Relaxed structures from a DFT study of a Si dangling bond (backed by two Si and one Ge, a model of the Pb1 centre) near the interface of SiO2 on Si0.75Ge0.25(001) strained to Si

They can include metastable forms and reference structures, such as a clean host or a free molecule. Learned potentials proposed many of the starting structures, and made any amorphous part.

A reaction's end (Ge20H8O70Si113), relaxed in r2SCAN:
211
Lattice="10.8886 0 0 0 10.8886 0 0.5327 0.1803 30.2467" pbc="T T T"
O 2.815 8.217 0.139
O 8.329 2.727 0.241
Si 4.416 4.125 0.644
Si 1.657 7.122 0.585
Si 3.938 9.338 0.615
Si 1.288 1.309 0.709
Si 7.458 7.399 0.748
Si 9.151 9.121 0.74
Si 7.256 1.582 0.762
Si 9.442 3.799 0.828
Si 2.814 5.432 1.831
Si 5.584 8.223 1.927
Si 2.832 0.061 1.959
Si 8.324 5.545 1.957
Si 0.102 8.223 1.961
Si 5.693 2.785 2.059
Si 8.299 10.867 2.088
Si 0.048 2.633 2.172
Si 4.206 6.795 3.243
Si 4.218 1.421 3.318
Si 1.503 4.094 3.308
Si 1.475 9.577 3.333
Si 7.007 4.173 3.393
Si 9.703 6.825 3.366
Si 6.854 9.57 3.395
Si 9.617 1.298 3.511
Si 2.874 8.192 4.638
Si 2.878 2.781 4.697
Ge 0.142 5.432 4.749
Ge 5.535 5.469 4.731
Si 8.298 8.207 4.697
Ge 5.511 0.04 4.778
Si 8.316 2.776 4.771
Ge 0.129 10.842 4.831
Ge 1.522 1.419 6.139
Si 4.192 4.1 6.141
Ge 1.538 6.857 6.114
Ge 6.945 6.861 6.132
Si 4.156 9.519 6.126
Ge 6.932 1.431 6.162
Si 9.665 4.08 6.167
Si 9.611 9.498 6.175
Si 11.017 2.748 7.545
Si 5.548 2.778 7.533
Si 8.303 5.449 7.506
Si 2.869 5.468 7.523
Si 5.544 8.215 7.514
Si 11.004 8.174 7.515
Si 2.846 10.893 7.516
Si 8.293 10.907 7.53
Si 4.187 1.401 8.855
Si 9.638 1.391 8.899
Si 1.513 4.095 8.879
Si 6.947 4.104 8.883
Si 9.652 6.81 8.864
Si 4.202 6.851 8.893
Si 1.475 9.536 8.87
Si 6.916 9.557 8.878
Si 2.879 2.759 10.248
Si 8.295 8.181 10.198
Si 8.298 2.766 10.273
Ge 11.004 5.429 10.26
Ge 5.569 5.459 10.272
Si 2.847 8.222 10.257
Ge 5.526 10.932 10.255
Ge 10.992 10.879 10.278
Si 9.591 9.491 11.626
Ge 1.53 1.393 11.657
Ge 6.895 1.435 11.688
Si 4.21 4.088 11.671
Si 9.652 4.084 11.683
Ge 1.508 6.825 11.665
Ge 6.973 6.853 11.673
Si 4.16 9.588 11.663
Si 11.03 2.732 13.025
Si 2.903 5.452 13.048
Si 10.932 8.141 13.004
Si 5.553 8.257 12.974
Si 8.225 10.837 12.972
Si 5.531 2.802 13.133
Si 8.331 5.455 13.07
Si 2.852 10.927 13.112
Si 9.613 1.294 14.237
Si 4.266 6.906 14.345
Si 1.411 9.477 14.317
Si 1.536 4.079 14.379
Si 6.87 9.548 14.412
Si 4.182 1.436 14.53
Si 6.975 4.149 14.467
Si 9.637 6.824 14.479
Si 10.894 10.787 15.62
Si 8.369 2.664 15.656
Si 2.802 8.18 15.669
Ge 11.063 5.421 15.794
Ge 5.781 5.762 15.806
Si 8.255 8.236 15.79
Si 3.016 2.993 15.894
Ge 5.566 10.935 15.889
O 1.022 0.914 16.396
Si 10.041 3.634 16.961
Si 4.208 4.627 17.019
Si 7.286 1.192 17.122
Si 1.791 6.598 17.072
Si 3.945 9.627 17.078
Si 9.39 9.773 17.089
O 2.344 2.652 17.399
Si 0.812 2.09 17.507
Ge 6.921 7.197 17.485
O 3.034 5.646 17.601
O 8.35 10.934 17.637
H 3.009 10.549 17.779
O 4.976 4.005 18.318
H 9.468 4.002 18.258
O 6.779 2.046 18.42
O 1.089 7.279 18.378
O 9.945 8.986 18.427
Si 5.307 8.56 18.601
O 0.374 1.339 18.871
H 1.974 4.559 19.039
Si 6.27 3.428 19.089
O 1.036 4.336 19.052
O 9.58 6.409 19.149
Si 10.609 7.679 19.131
O 7.486 4.505 19.174
Si 7.99 6.049 19.364
O 5.912 9.829 19.476
O 4.701 7.515 19.729
H 0.691 4.724 19.863
Si 10.898 1.199 20.427
O 5.771 3.115 20.579
O 11.022 8.074 20.645
O 9.29 1.082 20.701
O 0.676 10.698 20.947
O 4.646 0.769 21.048
O 7.764 6.372 20.959
Si 5.606 10.365 20.98
O 0.574 2.475 21.217
O 3.205 2.913 21.272
Si 4.514 7.625 21.34
Si 4.69 2.329 21.475
Si 10.918 9.369 21.608
O 7.011 10.799 21.629
O 3.002 7.16 21.693
Si 8.574 0.173 21.85
O 1.53 4.862 21.8
O 4.848 9.158 21.769
O 9.34 9.636 21.887
Si 1.773 3.236 21.965
O 5.507 6.649 22.151
Si 7.015 6.125 22.382
Si 2.331 6.014 22.619
O 7.007 4.559 22.827
O 5.216 2.547 22.994
O 0.797 9.098 22.995
O 8.76 0.917 23.266
O 3.516 5.218 23.376
O 1.685 2.724 23.486
O 7.67 6.98 23.596
O 1.39 6.671 23.745
Si 6.239 3.511 23.808
H 2.158 3.189 24.185
Si 0.663 8.039 24.203
O 10.013 7.701 24.462
O 7.254 2.568 24.633
Si 8.123 1.206 24.713
O 5.406 4.373 24.901
Si 3.98 5.119 24.912
Si 8.565 7.217 24.925
O 7.203 10.82 25.156
O 1.315 8.636 25.536
O 2.816 4.21 25.592
O 4.092 6.587 25.559
O 9.358 1.45 25.727
O 8.69 5.813 25.739
O 7.968 8.38 25.894
O 5.45 8.855 25.961
H 2.826 10.6 26.058
Si 6.9 9.574 26.155
O 0.772 2.731 26.408
Si 4.557 7.684 26.658
Si 2.14 9.453 26.661
Si 10.167 2.256 26.864
Si 2.054 3.59 26.878
O 9.345 3.618 27.204
Si 8.961 5.197 27.213
O 3.246 8.41 27.272
O 3.115 2.625 27.616
O 5.275 4.184 27.659
O 6.949 10.201 27.656
O 1.652 4.823 27.83
O 5.41 6.864 27.777
O 1.113 9.992 27.791
O 10.185 6.042 27.891
O 5.393 1.474 27.956
O 10.351 1.211 28.095
O 7.604 5.372 28.067
Si 4.58 2.837 28.261
Si 6.022 5.469 28.34
Si 6.165 0.256 28.714
Si 0.576 5.566 28.777
Si 11.03 10.798 28.801
O 9.923 9.773 29.407
O 1.358 6.78 29.502
O 5.101 10.222 29.518
H 7.713 7.346 29.558
O 7.223 0.958 29.705
O 10.907 4.489 29.836
O 4.45 3.121 29.851
O 5.769 5.386 29.945
H 2.347 2.444 29.978
O 0.96 0.382 30.106

A reaction's end (Ge20H8O70Si113), relaxed in r2SCAN:
211
Lattice="10.8886 0 0 0 10.8886 0 0.5327 0.1803 30.2467" pbc="T T T"
O 2.812 8.212 0.143
O 8.323 2.725 0.236
Si 4.412 4.117 0.633
Si 1.655 7.115 0.581
Si 3.934 9.333 0.62
Si 1.288 1.295 0.703
Si 7.452 7.396 0.746
Si 9.146 9.118 0.737
Si 7.253 1.577 0.756
Si 9.438 3.798 0.82
Si 2.814 5.427 1.828
Si 5.58 8.219 1.93
Si 2.831 0.058 1.963
Si 8.318 5.542 1.953
Si 0.096 8.217 1.955
Si 5.687 2.779 2.052
Si 8.295 10.865 2.086
Si 0.044 2.626 2.16
Si 4.199 6.792 3.244
Si 4.214 1.42 3.318
Si 1.499 4.088 3.301
Si 1.467 9.573 3.33
Si 6.999 4.171 3.388
Si 9.696 6.823 3.362
Si 6.849 9.569 3.394
Si 9.612 1.3 3.508
Si 2.866 8.191 4.638
Si 2.872 2.779 4.696
Ge 0.137 5.429 4.742
Ge 5.528 5.466 4.73
Si 8.293 8.206 4.695
Ge 5.506 0.039 4.777
Si 8.309 2.778 4.769
Ge 0.122 10.84 4.828
Ge 1.516 1.416 6.137
Si 4.183 4.1 6.142
Ge 1.527 6.856 6.111
Ge 6.938 6.862 6.131
Si 4.148 9.521 6.125
Ge 6.923 1.432 6.16
Si 9.659 4.084 6.166
Si 9.601 9.5 6.175
Si 11.01 2.747 7.541
Si 5.54 2.778 7.534
Si 2.857 5.47 7.522
Si 8.298 5.456 7.507
Si 5.536 8.217 7.512
Si 10.995 8.175 7.514
Si 2.841 10.896 7.519
Si 8.281 10.909 7.53
Si 4.178 1.407 8.862
Si 9.626 1.395 8.896
Si 1.503 4.094 8.878
Si 6.944 4.105 8.879
Si 9.639 6.823 8.872
Si 4.191 6.854 8.888
Si 1.467 9.536 8.868
Si 6.902 9.562 8.88
Si 8.281 8.2 10.212
Si 2.871 2.768 10.258
Si 8.292 2.77 10.277
Ge 10.986 5.424 10.254
Ge 5.562 5.46 10.259
Si 2.837 8.222 10.256
Ge 5.517 10.937 10.265
Ge 10.98 10.883 10.27
Si 9.581 9.518 11.64
Ge 1.505 1.4 11.652
Ge 6.892 1.442 11.697
Si 4.22 4.095 11.674
Si 9.637 4.092 11.696
Ge 1.498 6.809 11.65
Ge 6.952 6.855 11.666
Si 4.141 9.595 11.667
Si 11.026 2.746 13.037
Si 2.907 5.458 13.043
Si 10.912 8.12 12.973
Si 5.537 8.258 12.968
Si 8.235 10.88 13.011
Si 5.535 2.81 13.147
Si 8.296 5.458 13.075
Si 2.818 10.934 13.107
Si 9.598 1.372 14.308
Si 1.369 9.46 14.281
Si 1.568 4.066 14.38
Si 4.235 6.929 14.351
Si 6.865 9.544 14.394
Si 4.161 1.444 14.515
Si 6.958 4.169 14.511
Si 9.612 6.826 14.462
Si 10.861 10.763 15.593
Ge 11.073 5.428 15.73
Si 2.773 8.218 15.671
Si 8.376 2.756 15.781
Ge 5.712 5.764 15.823
Si 8.244 8.242 15.792
Ge 5.538 10.921 15.837
Si 3.04 2.988 15.935
O 1.139 0.763 16.334
Si 10.233 3.62 17.005
Si 1.744 6.63 17.042
Si 7.194 1.212 17.08
Si 4.141 4.666 17.092
Si 3.931 9.653 17.085
Si 9.335 9.813 17.098
Si 0.882 1.914 17.445
O 2.376 2.563 17.43
Ge 6.868 7.214 17.455
O 2.936 5.661 17.609
O 8.252 10.947 17.62
H 3.027 10.586 17.806
O 6.498 2.05 18.303
O 0.99 7.278 18.336
O 4.901 4.138 18.433
O 9.896 9.059 18.456
O 10.353 4.067 18.591
Si 5.298 8.585 18.602
O 0.405 1.164 18.8
H 10.221 4.995 18.834
H 8.804 1.916 18.895
H 8.921 2.639 18.959
O 7.497 4.488 19.02
Si 6.222 3.457 19.057
O 9.503 6.484 19.126
Si 10.562 7.743 19.132
Si 7.91 6.05 19.318
O 5.941 9.843 19.458
O 4.713 7.545 19.744
Si 11.008 1.157 20.391
O 5.887 3.137 20.592
O 11.02 8.095 20.638
O 9.433 1.055 20.798
O 7.709 6.299 20.922
O 4.738 0.797 21.037
O 0.743 2.503 20.982
Si 5.68 10.382 20.968
O 0.786 10.679 20.977
O 3.319 2.963 21.252
Si 4.542 7.663 21.359
Si 4.783 2.353 21.473
Si 10.993 9.368 21.641
O 7.107 10.783 21.587
O 1.61 4.911 21.672
O 3.027 7.236 21.733
Si 1.845 3.295 21.837
O 4.919 9.19 21.775
Si 8.653 0.167 21.906
O 9.429 9.639 21.983
O 5.517 6.671 22.173
Si 7.016 6.119 22.385
Si 2.354 6.027 22.576
O 7.021 4.57 22.872
O 5.283 2.534 23.003
O 0.885 9.059 23.009
O 8.75 0.937 23.311
O 1.637 2.774 23.349
O 3.53 5.225 23.35
O 7.716 6.993 23.558
O 1.377 6.613 23.718
Si 6.256 3.518 23.847
H 2.071 3.22 24.084
Si 0.698 7.994 24.207
O 10.038 7.706 24.467
O 7.266 2.592 24.699
Si 8.109 1.212 24.756
O 5.386 4.372 24.914
Si 3.96 5.119 24.894
Si 8.583 7.224 24.908
O 7.172 10.83 25.171
O 2.787 4.209 25.556
O 4.066 6.581 25.561
O 1.352 8.563 25.551
O 8.691 5.82 25.728
O 9.343 1.419 25.779
O 7.974 8.389 25.868
O 5.45 8.835 25.953
H 2.814 10.573 26.044
Si 6.892 9.565 26.153
O 0.772 2.711 26.387
Si 4.556 7.669 26.658
Si 2.145 9.425 26.665
Si 10.174 2.25 26.879
Si 2.051 3.581 26.851
O 9.362 3.623 27.2
Si 8.969 5.201 27.201
O 3.263 8.409 27.297
O 3.124 2.625 27.586
O 5.295 4.165 27.655
O 6.941 10.178 27.66
O 1.644 4.804 27.816
O 5.416 6.846 27.767
O 1.103 9.976 27.778
O 10.193 6.049 27.879
O 5.387 1.458 27.956
O 10.38 1.224 28.124
O 7.616 5.37 28.062
Si 4.581 2.828 28.25
Si 6.033 5.455 28.333
Si 6.163 0.243 28.714
Si 0.578 5.56 28.765
Si 11.038 10.787 28.803
O 9.919 9.772 29.405
O 1.37 6.768 29.492
O 5.099 10.217 29.526
H 7.701 7.347 29.556
O 7.224 0.951 29.698
O 4.436 3.119 29.839
O 10.899 4.492 29.828
O 5.775 5.374 29.938
H 2.337 2.424 29.96
O 0.981 0.343 30.111

A reaction's end (Ge20H8O70Si113), relaxed in r2SCAN:
211
Lattice="10.8886 0 0 0 10.8886 0 0.5327 0.1803 30.2467" pbc="T T T"
O 2.812 8.221 0.135
O 8.326 2.734 0.229
Si 4.416 4.124 0.631
Si 1.655 7.124 0.575
Si 3.936 9.34 0.614
Si 1.292 1.309 0.697
Si 7.455 7.406 0.739
Si 9.152 9.126 0.73
Si 7.256 1.587 0.752
Si 9.44 3.806 0.815
Si 2.813 5.434 1.819
Si 8.322 5.553 1.947
Si 5.582 8.228 1.923
Si 2.834 0.069 1.955
Si 0.1 8.228 1.952
Si 5.694 2.791 2.051
Si 8.299 10.873 2.079
Si 0.044 2.633 2.156
Si 4.2 6.801 3.235
Si 4.216 1.432 3.313
Si 1.499 4.098 3.294
Si 1.471 9.586 3.324
Si 7.003 4.184 3.384
Si 9.698 6.835 3.357
Si 6.851 9.58 3.387
Si 9.611 1.308 3.503
Si 2.869 8.202 4.63
Si 2.873 2.792 4.69
Ge 0.14 5.44 4.735
Ge 5.53 5.479 4.724
Si 8.294 8.219 4.69
Ge 5.509 0.051 4.77
Si 8.312 2.789 4.764
Ge 0.123 10.854 4.823
Ge 1.514 1.433 6.132
Si 4.183 4.114 6.135
Ge 1.529 6.869 6.103
Ge 6.937 6.877 6.124
Si 4.149 9.533 6.117
Ge 6.924 1.446 6.154
Si 9.662 4.096 6.158
Si 9.603 9.513 6.17
Si 5.54 2.793 7.526
Si 11.01 2.766 7.539
Si 2.86 5.486 7.517
Si 8.301 5.469 7.495
Si 5.536 8.232 7.507
Si 10.997 8.188 7.506
Si 2.839 10.909 7.507
Si 8.284 10.925 7.524
Si 4.173 1.42 8.848
Si 9.627 1.413 8.893
Si 1.503 4.116 8.875
Si 6.946 4.122 8.868
Si 9.641 6.833 8.861
Si 4.192 6.871 8.886
Si 1.469 9.55 8.86
Si 6.903 9.579 8.873
Si 2.872 2.783 10.244
Si 8.284 8.21 10.197
Ge 5.508 0.062 10.251
Si 8.286 2.789 10.27
Ge 10.99 5.45 10.256
Ge 5.57 5.479 10.251
Si 2.838 8.242 10.255
Ge 10.983 10.898 10.261
Ge 1.513 1.413 11.641
Si 9.58 9.528 11.622
Ge 6.871 1.462 11.681
Si 4.221 4.113 11.655
Si 9.636 4.111 11.686
Ge 1.494 6.847 11.659
Ge 6.955 6.879 11.663
Si 4.145 9.613 11.669
Si 11.017 2.749 13.014
Si 2.915 5.477 13.018
Si 10.917 8.173 12.993
Si 5.542 8.279 12.976
Si 8.203 10.875 12.967
Si 5.519 2.828 13.143
Si 8.308 5.49 13.068
Si 2.83 10.96 13.111
Si 9.573 1.342 14.241
Si 1.572 4.077 14.327
Si 4.24 6.936 14.344
Si 1.383 9.515 14.312
Si 6.866 9.57 14.409
Si 4.161 1.463 14.542
Si 6.96 4.187 14.48
Si 9.624 6.857 14.465
Si 10.85 10.825 15.607
Si 8.369 2.731 15.698
Ge 11.095 5.423 15.676
Si 2.779 8.227 15.663
Ge 5.724 5.769 15.818
Si 8.257 8.28 15.807
Si 2.985 3.007 15.925
Ge 5.555 10.954 15.879
O 0.978 1.017 16.301
Si 10.08 3.714 16.964
Si 1.733 6.635 17.018
Si 7.241 1.251 17.117
Si 4.121 4.672 17.051
Si 3.917 9.672 17.083
Si 9.364 9.839 17.132
O 2.302 2.68 17.442
Ge 6.856 7.246 17.448
Si 0.794 2.06 17.535
O 2.944 5.687 17.585
O 8.309 0.114 17.665
H 2.974 10.614 17.748
H 9.638 4.583 18.046
O 0.977 7.27 18.311
O 6.625 2.109 18.375
O 4.859 4.099 18.388
O 9.919 9.067 18.48
Si 5.258 8.575 18.607
O 0.492 1.135 18.839
Si 6.166 3.493 19.083
O 7.394 4.584 19.139
Si 10.564 7.722 19.139
O 9.253 2.694 19.227
O 9.48 6.507 19.161
H 8.796 3.519 19.417
Si 7.895 6.146 19.353
O 5.924 9.801 19.492
H 8.738 2 19.656
O 4.67 7.511 19.729
Si 10.978 1.072 20.405
O 5.776 3.151 20.598
O 11.059 8.056 20.641
O 9.386 0.787 20.744
O 7.697 6.414 20.957
Si 5.662 10.294 21.017
O 0.793 10.626 21.027
O 4.801 0.756 21.095
O 0.623 2.413 21.103
O 3.231 2.807 21.308
Si 4.476 7.602 21.344
Si 4.741 2.313 21.51
O 1.572 4.801 21.718
O 2.973 7.128 21.704
Si 11.041 9.291 21.684
O 7.105 10.556 21.678
O 4.813 9.133 21.775
Si 1.774 3.186 21.914
Si 8.649 10.877 21.953
O 9.483 9.509 22.11
O 5.469 6.635 22.168
Si 6.986 6.144 22.395
Si 2.333 5.932 22.588
O 7.029 4.577 22.835
O 5.273 2.543 23.022
O 0.962 8.967 23.035
O 8.752 0.894 23.275
O 3.536 5.157 23.347
O 1.598 2.705 23.442
O 7.641 7.005 23.603
Si 6.277 3.528 23.829
O 1.381 6.518 23.753
H 2.073 3.16 24.145
Si 0.703 7.906 24.225
O 10.029 7.635 24.419
Si 8.136 1.208 24.727
O 7.306 2.595 24.65
O 5.429 4.387 24.91
Si 3.987 5.106 24.89
Si 8.571 7.215 24.914
O 7.196 10.839 25.172
O 4.086 6.585 25.524
O 2.83 4.199 25.581
O 1.306 8.458 25.601
O 9.383 1.429 25.729
O 8.665 5.812 25.737
O 8.02 8.407 25.876
O 5.485 8.829 25.935
H 2.757 10.51 25.949
Si 6.92 9.57 26.152
O 0.789 2.727 26.394
Si 4.58 7.666 26.63
Si 2.131 9.381 26.645
Si 10.19 2.249 26.858
Si 2.07 3.585 26.868
O 9.361 3.61 27.186
Si 8.969 5.188 27.202
O 3.29 8.408 27.271
O 3.126 2.616 27.608
O 5.299 4.16 27.652
O 5.436 6.836 27.737
O 6.953 10.18 27.66
O 1.665 4.814 27.825
O 1.124 9.965 27.773
O 5.397 1.456 27.947
O 10.2 6.037 27.863
O 10.383 1.207 28.091
O 7.625 5.35 28.081
Si 4.591 2.822 28.255
Si 6.039 5.45 28.327
Si 6.171 0.245 28.711
Si 0.584 5.566 28.761
Si 11.053 10.784 28.787
O 9.936 9.773 29.398
O 1.363 6.784 29.486
H 7.705 7.355 29.549
O 5.106 10.22 29.52
O 7.229 0.957 29.695
O 4.458 3.112 29.844
O 10.903 4.499 29.824
O 5.765 5.386 29.93
H 2.344 2.453 29.97
O 0.995 0.363 30.087

A reaction's end (Ge20H8O70Si113), relaxed in r2SCAN:
211
Lattice="10.8886 0 0 0 10.8886 0 0.5327 0.1803 30.2467" pbc="T T T"
O 2.819 8.21 0.135
O 8.335 2.72 0.237
Si 4.413 4.126 0.636
Si 1.66 7.115 0.579
Si 3.942 9.332 0.608
Si 1.285 1.305 0.706
Si 7.459 7.392 0.744
Si 9.15 9.116 0.732
Si 7.258 1.577 0.752
Si 9.448 3.793 0.823
Si 2.815 5.428 1.833
Si 5.585 8.217 1.925
Si 2.832 0.053 1.951
Si 5.693 2.78 2.047
Si 8.326 5.538 1.952
Si 0.102 8.215 1.953
Si 8.299 10.861 2.083
Si 0.051 2.629 2.172
Si 4.209 6.789 3.243
Si 4.22 1.414 3.311
Si 1.506 4.088 3.31
Si 1.478 9.567 3.326
Si 7.009 4.164 3.386
Si 9.705 6.818 3.362
Si 6.856 9.563 3.393
Si 9.619 1.29 3.507
Si 2.875 8.184 4.638
Si 2.881 2.771 4.695
Ge 5.538 5.459 4.727
Si 8.3 8.198 4.694
Ge 5.512 0.033 4.775
Si 8.317 2.768 4.768
Ge 0.142 5.424 4.75
Ge 0.131 10.831 4.825
Ge 1.527 1.405 6.135
Si 4.196 4.09 6.14
Ge 1.54 6.848 6.115
Ge 6.948 6.851 6.13
Si 4.157 9.51 6.126
Ge 6.934 1.422 6.161
Si 9.666 4.069 6.169
Si 9.614 9.488 6.174
Si 0.132 2.731 7.542
Si 5.55 2.768 7.535
Si 8.303 5.439 7.509
Si 2.872 5.457 7.523
Si 5.545 8.203 7.513
Si 11.006 8.164 7.517
Si 2.848 10.882 7.52
Si 8.295 10.896 7.529
Si 4.19 1.391 8.858
Si 9.643 1.376 8.901
Si 1.518 4.077 8.874
Si 6.947 4.095 8.89
Si 4.205 6.839 8.895
Si 9.653 6.8 8.867
Si 1.477 9.523 8.875
Si 6.917 9.545 8.877
Si 8.292 8.171 10.203
Si 2.884 2.75 10.254
Si 8.305 2.756 10.273
Ge 5.566 5.448 10.284
Ge 11.005 5.406 10.251
Si 2.848 8.205 10.261
Ge 5.531 10.92 10.257
Ge 10.991 10.863 10.287
Si 9.591 9.471 11.638
Ge 1.531 1.384 11.659
Ge 6.908 1.422 11.685
Si 4.211 4.075 11.69
Si 9.656 4.074 11.69
Ge 1.511 6.79 11.657
Ge 6.974 6.844 11.683
Si 4.163 9.576 11.663
Si 11.036 2.726 13.033
Si 10.923 8.084 12.993
Si 5.553 8.249 12.982
Si 8.233 10.833 12.985
Si 5.552 2.789 13.135
Si 2.893 5.433 13.072
Si 8.336 5.446 13.08
Si 2.851 10.913 13.108
Si 9.623 1.297 14.254
Si 1.403 9.431 14.27
Si 1.521 4.061 14.419
Si 4.259 6.901 14.353
Si 6.87 9.545 14.419
Si 4.199 1.424 14.516
Si 6.986 4.145 14.484
Si 9.639 6.791 14.513
Si 10.905 10.737 15.579
Si 8.379 2.663 15.688
Si 2.783 8.178 15.666
Ge 5.778 5.759 15.812
Si 8.265 8.243 15.793
Si 3.054 2.98 15.886
Ge 11.032 5.37 15.873
Ge 5.56 10.926 15.901
O 1.165 0.773 16.3
Si 10.127 3.476 17.033
Si 4.194 4.638 17.026
Si 7.282 1.189 17.131
Si 1.78 6.6 17.078
Si 3.918 9.627 17.08
Si 9.402 9.782 17.094
Si 0.932 1.911 17.43
O 2.429 2.548 17.393
Ge 6.897 7.23 17.469
O 3.032 5.663 17.58
O 8.356 10.94 17.642
H 3.001 10.543 17.806
O 4.951 4.013 18.33
O 6.782 2.072 18.419
O 1.081 7.26 18.394
O 9.968 9.005 18.427
O 9.793 3.533 18.64
Si 5.29 8.58 18.599
O 0.487 1.171 18.796
H 8.908 3.797 18.931
Si 6.246 3.444 19.085
H 1.674 4.452 19.057
O 7.469 4.546 19.126
O 9.548 6.449 19.133
Si 10.61 7.692 19.145
H 0.963 4.412 19.264
Si 7.959 6.117 19.357
O 5.896 9.866 19.443
O 4.726 7.537 19.747
Si 10.946 1.203 20.352
O 5.806 3.15 20.591
O 9.339 1.106 20.652
O 11.02 8.105 20.652
O 4.655 0.812 21.024
O 0.643 2.535 21.024
O 7.736 6.382 20.954
Si 5.62 10.412 20.95
O 0.703 10.732 20.98
O 3.237 2.978 21.255
Si 4.53 7.671 21.357
Si 4.702 2.367 21.472
Si 10.928 9.402 21.618
O 7.038 10.859 21.558
O 3.017 7.224 21.714
Si 8.6 0.224 21.807
O 1.542 4.922 21.762
O 4.882 9.207 21.761
Si 1.77 3.302 21.872
O 9.349 9.679 21.883
O 5.515 6.7 22.185
Si 7.013 6.149 22.396
Si 2.34 6.048 22.601
O 7 4.584 22.839
O 5.227 2.558 22.994
O 0.793 9.117 23.009
O 8.749 0.977 23.225
O 1.604 2.749 23.378
O 3.525 5.244 23.357
O 7.703 6.997 23.591
O 1.404 6.688 23.744
Si 6.236 3.527 23.816
H 2.052 3.197 24.103
Si 0.68 8.052 24.212
O 10.036 7.707 24.494
O 7.251 2.584 24.643
Si 8.122 1.221 24.686
O 5.393 4.383 24.905
Si 3.965 5.128 24.897
Si 8.581 7.227 24.933
O 7.213 10.821 25.119
O 1.343 8.652 25.538
O 2.796 4.211 25.559
O 4.075 6.588 25.565
O 9.359 1.447 25.704
O 8.686 5.819 25.743
O 7.977 8.392 25.894
O 5.458 8.853 25.936
Si 6.903 9.584 26.131
H 2.839 10.622 26.08
O 0.771 2.719 26.382
Si 4.566 7.688 26.649
Si 2.158 9.465 26.67
Si 10.167 2.249 26.844
Si 2.048 3.589 26.85
O 9.352 3.614 27.191
Si 8.96 5.191 27.212
O 3.268 8.426 27.279
O 3.111 2.632 27.597
O 6.94 10.22 27.628
O 5.269 4.188 27.655
O 1.638 4.817 27.805
O 5.427 6.869 27.763
O 1.125 9.991 27.802
O 10.179 6.038 27.9
O 5.381 1.478 27.959
O 10.351 1.204 28.076
O 7.605 5.355 28.07
Si 4.57 2.843 28.254
Si 6.022 5.47 28.333
Si 6.163 0.259 28.703
Si 0.577 5.557 28.77
Si 11.026 10.797 28.795
O 9.92 9.769 29.399
O 1.369 6.767 29.495
O 5.11 10.215 29.512
H 7.711 7.339 29.555
O 7.227 0.956 29.692
O 4.435 3.13 29.844
O 10.918 4.479 29.834
O 5.762 5.391 29.938
H 2.344 2.435 29.969
O 0.939 0.387 30.11
